Relaxed structures: P-4m2 AlGaAs2(112) [zincblende (110)] on Cmcm InBr(110)

2 cells of AlGaAs2(112) on 3 of InBr(110), with [11-1] along [1-12]; the film is strained by −0.4% and −1.7% in the plane and +0.8% along its normal. The learned potential PET-MAD placed the film on the substrate, for up to three pairs of terminations. DFT then relaxed up to 6 Å on each side of the interface, with the rest of the substrate held and the rest of the film rigid, and the same atoms of each slab alone.

The interface (22 Al, 44 As, 36 Br, 22 Ga and 36 In atoms), relaxed in r2SCAN+rVV10:
160
Lattice="4.5398 6.509 0 -9.0797 6.509 0 0 0 60.48" pbc="T T F"
Br -3.417 2.601 6.912
Br 1.123 2.601 6.912
Br -3.417 9.11 6.912
In -7.952 6.478 8.049
In -3.412 6.478 8.049
In 1.128 6.478 8.049
In -1.134 3.89 8.567
In -5.674 10.399 8.567
In -1.134 10.399 8.567
Br -1.141 1.107 9.835
Br -5.681 7.616 9.835
Br -1.141 7.616 9.835
Br -3.414 4.267 11.124
Br 1.125 4.267 11.124
Br -3.414 10.776 11.124
In -7.945 7.985 12.185
In -3.405 7.985 12.185
In 1.135 7.985 12.185
In -5.675 5.611 13.059
In -1.135 5.611 13.059
In 3.405 5.611 13.059
Br -1.135 2.81 14.091
Br -5.675 9.319 14.091
Br -1.135 9.319 14.091
Br -7.945 5.832 15.375
Br -3.405 5.832 15.375
Br 1.135 5.832 15.375
In -3.405 3.031 16.407
In 1.135 3.031 16.407
In -3.405 9.54 16.407
In -5.675 7.166 17.281
In -1.135 7.166 17.281
In 3.405 7.166 17.281
Br -5.675 4.365 18.313
Br -1.135 4.365 18.313
Br -5.675 10.874 18.313
Br -7.945 7.387 19.597
Br -3.405 7.387 19.597
Br 1.135 7.387 19.597
In -3.405 4.586 20.629
In 1.135 4.586 20.629
In -3.405 11.095 20.629
In -1.135 2.212 21.503
In -5.675 8.721 21.503
In -1.135 8.721 21.503
Br -5.675 5.92 22.535
Br -1.135 5.92 22.535
Br 3.405 5.92 22.535
Br 1.135 2.433 23.819
Br -3.405 8.942 23.819
Br 1.135 8.942 23.819
In -7.945 6.141 24.851
In -3.405 6.141 24.851
In 1.135 6.141 24.851
In -1.135 3.767 25.725
In -5.675 10.276 25.725
In -1.135 10.276 25.725
Br -1.124 0.955 26.724
Br -5.642 7.519 26.796
Br -1.175 7.426 26.943
Br 0.97 4.149 27.95
Br -3.289 10.754 27.994
Br -3.363 4.099 28.11
In -8.194 7.464 28.93
In -3.559 8.034 29.025
In -1.139 5.457 29.326
In -5.609 5.585 30.066
In -5.765 9.754 30.577
Br 2.867 6.285 31.028
Br 0.572 3.042 31.334
Br -1.377 9.358 31.294
In -2.744 5.784 31.936
As -7.083 6.201 32.886
As -2.588 3.094 33.056
Al 1.936 7.128 33.073
As -4.74 9.424 33.13
As -0.329 6.19 33.196
Al -2.475 10.302 33.262
Ga -4.864 7.002 33.403
Ga -0.33 3.789 33.541
Ga -8.105 6.897 35.046
As 3.152 6.214 35.055
Al -5.839 10.264 35.138
Ga -3.597 3.688 35.2
As -1.351 9.419 35.234
As 1.002 2.829 35.269
As -3.604 6.141 35.302
Al -1.315 6.987 35.262
As -2.466 2.892 37.215
Al -0.179 3.698 37.227
As -0.18 6.14 37.238
As -7.058 6.163 37.173
Ga 2.112 6.963 37.181
As -4.763 9.447 37.198
Ga -2.468 10.24 37.235
Al -4.781 7.003 37.252
As 0.923 2.898 39.23
Al -3.593 3.713 39.228
As -3.617 6.153 39.23
As 3.203 6.154 39.231
Al -8.133 6.968 39.228
Ga -1.328 6.965 39.232
As -1.337 9.408 39.231
Ga -5.868 10.22 39.232
As -2.478 2.904 41.247
Ga -0.189 3.717 41.249
As -7.018 6.159 41.247
As -0.198 6.16 41.248
Ga -4.729 6.971 41.249
Al 2.086 6.973 41.245
As -4.737 9.414 41.248
Al -2.454 10.228 41.245
As 0.942 2.911 43.264
Ga -3.59 3.723 43.265
As -3.598 6.165 43.264
As 3.201 6.164 43.264
Ga -8.13 6.977 43.265
Al -1.315 6.979 43.261
As -1.339 9.419 43.264
Al -5.854 10.234 43.261
As -2.459 2.917 45.281
Al -0.175 3.731 45.278
As -6.999 6.171 45.281
As -0.2 6.17 45.28
Al -4.715 6.986 45.278
Ga 2.089 6.983 45.282
As -4.74 9.425 45.28
Ga -2.45 10.238 45.282
As 0.939 2.922 47.297
Al -3.576 3.737 47.294
As -3.6 6.176 47.297
As 3.22 6.177 47.298
Al -8.116 6.991 47.294
Ga -1.311 6.989 47.299
As -1.32 9.432 47.298
Ga -5.851 10.243 47.299
As -2.484 2.925 49.322
Ga -0.192 3.751 49.292
As -7.024 6.179 49.322
As -0.212 6.199 49.338
Ga -4.732 7.006 49.292
Al 2.086 6.99 49.288
As -4.751 9.453 49.338
Al -2.454 10.245 49.288
As 0.943 2.921 51.308
As -3.597 6.176 51.308
As 3.213 6.164 51.297
As -1.327 9.419 51.297
Ga -3.572 3.731 51.403
Ga -8.112 6.986 51.403
Al -1.306 6.974 51.426
Al -5.846 10.228 51.426
Al -0.53 3.974 52.903
Al -5.07 7.229 52.903
Ga 1.752 7.241 52.886
Ga -2.788 10.496 52.886
As -2.638 3.032 53.582
As -7.178 6.287 53.582
As -0.342 6.282 53.573
As -4.882 9.536 53.573

The strained slab of P-4m2 AlGaAs2(112) [zincblende (110)] alone (22 Al, 44 As and 22 Ga atoms), relaxed in r2SCAN+rVV10:
88
Lattice="4.5398 6.509 0 -9.0797 6.509 0 0 0 34.56" pbc="T T F"
As -2.647 3.021 6.952
As -7.186 6.276 6.952
As -0.359 6.258 6.955
As -4.899 9.512 6.955
Ga -0.541 3.954 7.646
Ga -5.081 7.208 7.646
Al 1.735 7.223 7.646
Al -2.805 10.477 7.646
Ga -3.59 3.707 9.133
Ga -8.13 6.962 9.133
Al -1.311 6.964 9.111
Al -5.85 10.218 9.111
As 0.932 2.9 9.24
As -3.608 6.155 9.24
As 3.194 6.154 9.237
As -1.346 9.409 9.237
As -2.495 2.919 11.21
As -7.035 6.174 11.21
As -0.242 6.173 11.203
As -4.782 9.428 11.203
Al -0.201 3.729 11.252
Al -4.741 6.984 11.252
Ga 2.057 6.981 11.258
Ga -2.483 10.236 11.258
As 0.914 2.9 13.247
Al -3.602 3.715 13.245
As -3.626 6.154 13.247
As 3.194 6.155 13.248
Al -8.142 6.969 13.245
Ga -1.337 6.967 13.249
As -1.346 9.41 13.248
Ga -5.877 10.221 13.249
As -2.487 2.906 15.264
Ga -0.198 3.718 15.266
As -7.027 6.16 15.264
As -0.206 6.161 15.265
Ga -4.738 6.973 15.266
Al 2.077 6.975 15.262
As -4.746 9.416 15.265
Al -2.463 10.23 15.262
As 0.933 2.913 17.282
Ga -3.599 3.724 17.282
As -3.607 6.167 17.282
As 3.192 6.166 17.281
Ga -8.139 6.979 17.282
Al -1.324 6.981 17.278
As -1.348 9.421 17.281
Al -5.864 10.236 17.278
As -2.468 2.919 19.298
Al -0.184 3.733 19.295
As -7.008 6.173 19.298
As -0.209 6.172 19.297
Al -4.724 6.987 19.295
Ga 2.08 6.985 19.299
As -4.749 9.427 19.297
Ga -2.459 10.239 19.299
As 0.93 2.924 21.314
Al -3.585 3.739 21.311
As -3.609 6.178 21.314
As 3.211 6.179 21.315
Al -8.125 6.993 21.311
Ga -1.32 6.991 21.316
As -1.329 9.434 21.315
Ga -5.86 10.245 21.316
As -2.493 2.927 23.339
Ga -0.201 3.753 23.309
As -7.033 6.181 23.339
Ga -4.741 7.008 23.309
Al 2.077 6.992 23.305
Al -2.463 10.246 23.305
As -0.221 6.2 23.355
As -4.761 9.455 23.355
As 0.934 2.923 25.325
As -3.606 6.178 25.325
As 3.204 6.166 25.314
As -1.336 9.42 25.314
Ga -3.581 3.733 25.42
Ga -8.121 6.987 25.42
Al -1.315 6.975 25.443
Al -5.855 10.23 25.443
Al -0.539 3.976 26.92
Al -5.079 7.23 26.92
Ga 1.743 7.243 26.903
Ga -2.797 10.497 26.903
As -2.647 3.034 27.599
As -7.187 6.288 27.599
As -0.351 6.284 27.59
As -4.891 9.538 27.59

The interface (22 Al, 44 As, 36 Br, 22 Ga and 36 In atoms), relaxed in r2SCAN+rVV10:
160
Lattice="4.5398 6.509 0 -9.0797 6.509 0 0 0 60.48" pbc="T T F"
In -1.139 2.464 6.802
In -5.679 8.973 6.802
In -1.139 8.973 6.802
Br -5.68 6.161 7.669
Br -1.14 6.161 7.669
Br 3.4 6.161 7.669
Br -3.407 2.763 8.864
Br 1.133 2.763 8.864
Br -3.407 9.272 8.864
In -7.931 6.324 9.801
In -3.391 6.324 9.801
In 1.149 6.324 9.801
In -1.125 4.05 11.039
In -5.665 10.559 11.039
In -1.125 10.559 11.039
Br -1.135 1.255 11.944
Br -5.675 7.764 11.944
Br -1.135 7.764 11.944
Br -3.405 4.277 13.229
Br 1.135 4.277 13.229
Br -3.405 10.786 13.229
In -7.945 7.985 14.26
In -3.405 7.985 14.26
In 1.135 7.985 14.26
In -5.675 5.611 15.134
In -1.135 5.611 15.134
In 3.405 5.611 15.134
Br -1.135 2.81 16.166
Br -5.675 9.319 16.166
Br -1.135 9.319 16.166
Br -7.945 5.832 17.451
Br -3.405 5.832 17.451
Br 1.135 5.832 17.451
In -3.405 3.031 18.482
In 1.135 3.031 18.482
In -3.405 9.54 18.482
In -5.675 7.166 19.356
In -1.135 7.166 19.356
In 3.405 7.166 19.356
Br -5.675 4.365 20.388
Br -1.135 4.365 20.388
Br -5.675 10.874 20.388
Br -7.945 7.387 21.673
Br -3.405 7.387 21.673
Br 1.135 7.387 21.673
In -3.405 4.586 22.704
In 1.135 4.586 22.704
In -3.405 11.095 22.704
In -1.135 2.212 23.578
In -5.675 8.721 23.578
In -1.135 8.721 23.578
Br -5.675 5.92 24.61
Br -1.135 5.92 24.61
Br 3.405 5.92 24.61
Br -3.402 2.443 25.838
Br 0.998 2.481 25.949
Br -3.293 9.004 25.954
In -7.883 6.116 26.794
In 0.991 6.245 26.971
In -3.304 6.202 27.08
In -5.777 10.414 27.679
In -0.988 10.142 27.983
In -1.107 3.627 28.056
Br -1.127 7.396 28.893
Br -0.909 0.854 29.028
Br -5.855 7.487 29.176
Br -3.481 10.61 29.825
Br 1.169 4.22 29.896
In -7.903 6.745 30.843
Br -3.27 3.25 31.137
In -0.131 5.665 31.917
In -4.654 9.039 32.066
Al -4.357 3.908 33.124
As 2.432 6.207 33.113
As -4.306 6.376 33.096
As 0.216 3.135 33.214
As -2.081 9.432 33.159
Al 0.11 0.707 33.357
Ga 2.526 3.805 33.53
Ga -1.984 7.015 33.457
As -3.178 3.011 35.164
As -7.665 6.232 35.21
Ga -5.332 7.017 35.246
Al 1.476 7.049 35.233
Ga -0.846 3.764 35.313
Al -3.04 10.267 35.264
As -0.805 6.204 35.413
As -5.332 9.458 35.441
Ga 0.328 0.506 37.297
As 0.277 2.946 37.321
Ga -4.206 3.763 37.281
As -4.261 6.205 37.3
As 2.559 6.255 37.292
Al -1.988 7.064 37.349
As -1.967 9.5 37.319
Al 2.547 3.815 37.359
As -3.11 2.967 39.332
Al -0.826 3.781 39.329
As -7.65 6.221 39.332
As -0.85 6.22 39.331
Al -5.366 7.035 39.329
Ga 1.439 7.033 39.333
As -5.39 9.475 39.331
Ga -3.101 10.287 39.333
Al 0.313 0.532 41.345
As 0.289 2.972 41.348
Al -4.227 3.787 41.345
Ga 2.578 3.784 41.349
As -4.251 6.226 41.348
As 2.569 6.227 41.349
Ga -1.962 7.039 41.349
As -1.971 9.482 41.349
As -3.112 2.978 43.364
Ga -0.823 3.79 43.366
As -7.652 6.232 43.364
As -0.831 6.233 43.365
Ga -5.363 7.045 43.366
Al 1.452 7.047 43.362
As -5.371 9.488 43.365
Al -3.088 10.302 43.362
Ga 0.316 0.542 45.383
As 0.308 2.985 45.382
Ga -4.224 3.796 45.383
Al 2.591 3.799 45.378
As -4.232 6.239 45.382
As 2.567 6.238 45.381
Al -1.949 7.053 45.378
As -1.973 9.493 45.381
As -3.093 2.991 47.398
Al -0.81 3.805 47.395
As -7.633 6.245 47.398
As -0.834 6.244 47.397
Al -5.349 7.059 47.395
Ga 1.455 7.057 47.399
As -5.374 9.499 47.397
Ga -3.085 10.311 47.399
Al 0.313 0.549 49.389
As 0.283 2.993 49.422
Al -4.227 3.803 49.389
Ga 2.575 3.819 49.393
As -4.257 6.247 49.422
As 2.555 6.266 49.439
Ga -1.965 7.074 49.393
As -1.985 9.521 49.439
As -3.1 2.977 51.397
As -7.64 6.232 51.397
As -0.83 6.244 51.409
As -5.37 9.498 51.409
Ga -0.805 3.799 51.504
Al 1.46 7.041 51.527
Ga -5.345 7.053 51.504
Al -3.08 10.296 51.527
Ga -0.022 0.8 52.987
Al 2.237 4.042 53.004
Ga -4.562 4.054 52.987
Al -2.303 7.296 53.004
As 0.129 3.1 53.683
As 2.424 6.35 53.674
As -4.411 6.354 53.683
As -2.115 9.604 53.674
